Relaxed structures: Fm-3m CeO2(111) on R-3m RbLuS2(0001)

2 cells of CeO2(111) on 2 of RbLuS2(0001), with [10-1] along [11-20]; the film is strained by +3.0% and +3.0% in the plane and −3.0% along its normal. The learned potential PET-MAD placed the film on the substrate, for up to three pairs of terminations. DFT then relaxed up to 6 Å on each side of the interface, with the rest of the substrate held and the rest of the film rigid, and the same atoms of each slab alone.

The interface (12 Ce, 6 Lu, 24 O, 6 Rb and 12 S atoms), relaxed in r2SCAN+rVV10:
60
Lattice="-1.9743 3.4196 0 -5.9229 -3.4196 0 0 0 56" pbc="T T F"
Rb -3.97 -0.012 7.386
S -5.932 -1.142 9.464
S -1.976 -1.139 9.455
Lu -3.973 -2.29 10.919
Lu -1.967 1.144 10.898
S -3.946 0.004 12.365
S -0.012 -0.004 12.366
Rb -5.923 -1.14 14.684
Rb -1.974 -1.14 14.684
S -3.949 -2.28 17.043
S -1.974 1.14 17.043
Lu -3.949 0 18.485
Lu 0 0 18.485
S -5.923 -1.14 19.927
S -1.974 -1.14 19.927
Rb -3.949 -2.28 22.285
Rb -1.974 1.14 22.285
S -7.892 -0.002 24.622
S -3.954 -0.008 24.626
Lu -5.938 -1.155 26.096
Lu -3.936 2.281 26.077
S -5.924 1.132 27.487
S -1.976 1.133 27.488
Rb -3.95 -0.015 29.675
O -4.008 2.205 32.002
O -5.807 -1.188 32.13
Ce -1.907 1.053 32.844
Ce -5.892 1.098 32.867
O -3.866 -0.024 33.616
O -1.973 3.321 33.553
O -5.902 1.075 35.078
O -1.901 1.082 35.08
Ce -7.853 -0.067 35.862
Ce -3.901 -0.057 35.866
O -5.874 -1.197 36.606
O -3.904 2.213 36.592
O -7.851 -0.062 38.141
O -3.903 -0.062 38.141
Ce -5.876 -1.202 38.893
Ce -3.902 2.218 38.893
O -5.876 1.078 39.644
O -1.927 1.078 39.644
O -5.877 -1.202 41.179
O -3.903 2.217 41.179
Ce -5.876 1.078 41.931
Ce -1.927 1.078 41.931
O -7.85 -0.062 42.682
O -3.901 -0.062 42.682
O -5.876 1.076 44.214
O -1.928 1.076 44.214
Ce -7.849 -0.059 44.957
Ce -3.9 -0.059 44.957
O -5.876 -1.205 45.715
O -3.901 2.214 45.715
O -7.85 -0.066 47.185
O -3.902 -0.066 47.185
Ce -5.871 -1.206 47.959
Ce -3.896 2.213 47.959
O -5.876 1.074 48.632
O -1.927 1.074 48.632

The strained slab of Fm-3m CeO2(111) alone (12 Ce and 24 O atoms), relaxed in r2SCAN+rVV10:
36
Lattice="-1.9743 3.4196 0 -5.9229 -3.4196 0 0 0 30.24" pbc="T T F"
O -5.894 -1.171 6.877
O -3.875 2.169 6.877
Ce -5.857 1.037 7.57
Ce -1.942 1.095 7.571
O -7.86 -0.056 8.324
O -3.889 -0.091 8.325
O -5.868 1.053 9.807
O -1.933 1.079 9.807
Ce -7.853 -0.068 10.579
Ce -3.897 -0.079 10.579
O -5.872 -1.217 11.33
O -3.902 2.209 11.33
O -7.849 -0.074 12.862
O -3.9 -0.074 12.862
Ce -5.874 -1.214 13.614
Ce -3.899 2.206 13.614
O -5.873 1.066 14.365
O -1.925 1.066 14.365
O -5.875 -1.214 15.9
O -3.9 2.205 15.9
Ce -5.874 1.066 16.651
Ce -1.925 1.066 16.651
O -7.848 -0.074 17.403
O -3.899 -0.074 17.403
O -5.874 1.064 18.935
O -1.925 1.064 18.935
Ce -7.846 -0.071 19.678
Ce -3.898 -0.071 19.678
O -5.873 -1.217 20.436
O -3.899 2.203 20.436
O -7.848 -0.077 21.906
O -3.899 -0.077 21.906
Ce -5.868 -1.218 22.68
Ce -3.894 2.201 22.68
O -5.874 1.062 23.353
O -1.925 1.062 23.353
